Relaxed structures: Fm-3m PbSe(100) on Fm-3m RbH(100)

1 cell of PbSe(100) on 1 of RbH(100), with [01-1] along [011]; the film is strained by −3.0% and −3.0% in the plane and +0.9% along its normal. The learned potential PET-MAD placed the film on the substrate, for up to three pairs of terminations. DFT then relaxed up to 6 Å on each side of the interface, with the rest of the substrate held and the rest of the film rigid, and the same atoms of each slab alone.

The interface (7 H, 8 Pb, 7 Rb and 8 Se atoms), relaxed in r2SCAN+rVV10:
30
Lattice="4.2148 0 0 0 4.2148 0 0 0 56" pbc="T T F"
Rb 4.214 4.213 6.728
H 2.102 2.103 6.801
H 4.213 0.002 9.693
Rb 2.117 2.116 9.707
Rb 0 0 12.688
H 2.107 2.107 12.688
H 0 0 15.668
Rb 2.107 2.107 15.668
Rb 0 0 18.648
H 2.107 2.107 18.648
H 0.001 0.02 21.579
Rb 2.11 2.13 21.622
Rb 0.006 0.057 24.528
H 2.112 2.159 24.703
Pb 2.107 2.151 27.639
Se 4.213 0.04 27.788
Se 2.103 2.149 30.675
Pb 4.211 0.042 30.756
Se 4.213 0.044 33.841
Pb 2.105 2.151 33.841
Pb 4.213 0.044 36.942
Se 2.105 2.151 36.942
Se 4.213 0.044 40.042
Pb 2.105 2.151 40.042
Pb 4.213 0.044 43.143
Se 2.105 2.151 43.143
Se 4.212 0.045 46.344
Pb 2.104 2.154 46.347
Pb 4.21 0.042 49.27
Se 2.105 2.149 49.276

The strained slab of Fm-3m PbSe(100) alone (8 Pb and 8 Se atoms), relaxed in r2SCAN+rVV10:
16
Lattice="4.2148 0 0 0 4.2148 0 0 0 35.84" pbc="T T F"
Se 0.001 0.048 7.136
Pb 2.105 2.154 7.14
Pb 4.213 0.048 10.064
Se 2.106 2.154 10.066
Se 4.214 0.047 13.269
Pb 2.107 2.154 13.269
Pb 4.214 0.047 16.37
Se 2.107 2.154 16.37
Se 4.214 0.047 19.47
Pb 2.107 2.154 19.47
Pb 4.214 0.047 22.571
Se 2.107 2.154 22.571
Se 4.213 0.048 25.772
Pb 2.106 2.156 25.775
Pb 4.211 0.044 28.698
Se 2.107 2.152 28.704
